Relaxed surfaces of TiRhSb (F-43m)

Miller indices refer to the conventional cell with roughly a = 6.1 Å. A slab's termination, or an adsorbate's site, needn't be the most stable one. Unless it was free, the lattice is the bulk crystal's, which may come from another functional.

A (110) slab (4 Rh, 4 Sb and 4 Ti atoms), relaxed in r2SCAN:
12
Lattice="4.3166 0 0 0 6.1046 0 0 0 21.1749" pbc="T T F"
Sb 0 3.193 7.126
Ti 0 0.048 7.534
Rh 2.158 1.508 7.535
Ti 2.158 2.978 9.422
Rh 0 4.56 9.49
Sb 2.158 6.026 9.579
Sb 0 2.974 11.596
Rh 2.158 1.508 11.685
Ti 0 6.031 11.753
Ti 2.158 3.1 13.641
Rh 0 4.56 13.64
Sb 2.158 0.141 14.049

A (110) slab with CO added as an adsorbate (1 C, 1 O, 8 Rh, 8 Sb and 8 Ti atoms), relaxed in r2SCAN with the first 12 atoms held:
26
Lattice="4.3166 6.1046 0 -4.3166 6.1046 0 0 0 21.1749" pbc="T T F"
Sb 0 3.193 5.876
Sb 0 9.298 5.876
Ti 0 0.048 6.284
Ti 0 6.153 6.284
Rh -2.158 7.613 6.285
Rh 2.158 7.613 6.285
Rh 0 4.56 8.24
Ti -2.158 9.083 8.172
Ti 2.158 9.083 8.172
Rh 0 10.665 8.24
Sb -2.158 6.026 8.329
Sb 2.158 6.026 8.329
Sb 0 9.066 10.342
Sb -0.001 3.005 10.364
Rh -2.163 7.603 10.435
Rh 2.162 7.603 10.435
Ti 0 6.031 10.49
Ti 0 12.122 10.502
Ti -2.137 9.099 12.436
Ti 2.136 9.098 12.436
Rh -0.001 10.619 12.399
Rh -0.002 4.358 12.638
Sb -2.125 6.168 12.735
Sb 2.123 6.167 12.735
C -0.004 3.641 14.383
O -0.004 3.258 15.472

A (110) slab with CO added as an adsorbate (1 C, 1 O, 8 Rh, 8 Sb and 8 Ti atoms), relaxed in r2SCAN with the first 12 atoms held:
26
Lattice="4.3166 6.1046 0 -4.3166 6.1046 0 0 0 21.1749" pbc="T T F"
Sb 0 3.193 5.876
Sb 0 9.298 5.876
Ti 0 0.048 6.284
Ti 0 6.153 6.284
Rh -2.158 7.613 6.285
Rh 2.158 7.613 6.285
Rh 0 4.56 8.24
Ti -2.158 9.083 8.172
Ti 2.158 9.083 8.172
Rh 0 10.665 8.24
Sb -2.158 6.026 8.329
Sb 2.158 6.026 8.329
Sb -0.013 9.065 10.34
Sb 0.016 3.007 10.368
Rh -2.167 7.592 10.437
Rh 2.165 7.613 10.432
Ti -0.001 6.034 10.478
Ti -0.008 12.122 10.501
Ti 2.134 9.119 12.424
Rh -0.02 10.6 12.411
Ti -2.074 9.038 12.527
Rh -0.032 4.418 12.58
Sb -2.131 6.123 12.697
Sb 2.125 6.191 12.728
C 0.575 3.505 14.094
O 1.456 2.912 14.639

A (110) slab with CO added as an adsorbate (1 C, 1 O, 8 Rh, 8 Sb and 8 Ti atoms), relaxed in r2SCAN with the first 12 atoms held:
26
Lattice="4.3166 6.1046 0 -4.3166 6.1046 0 0 0 21.1749" pbc="T T F"
Sb 0 3.193 5.876
Sb 0 9.298 5.876
Ti 0 0.048 6.284
Ti 0 6.153 6.284
Rh -2.158 7.613 6.285
Rh 2.158 7.613 6.285
Rh 0 4.56 8.24
Ti -2.158 9.083 8.172
Ti 2.158 9.083 8.172
Rh 0 10.665 8.24
Sb -2.158 6.026 8.329
Sb 2.158 6.026 8.329
Sb -0.012 2.979 10.318
Rh -2.171 7.616 10.416
Sb 0.013 9.074 10.379
Ti 0 6.052 10.467
Rh 2.175 7.593 10.453
Ti -0.001 12.112 10.518
Rh -0.06 4.568 12.397
Rh 0.02 10.621 12.441
Ti -2.187 9.115 12.485
Ti 2.174 9.101 12.528
Sb 2.152 6.141 12.738
Sb -2.174 6.206 12.719
C 0.387 2.947 13.599
O -0.672 2.756 14.165
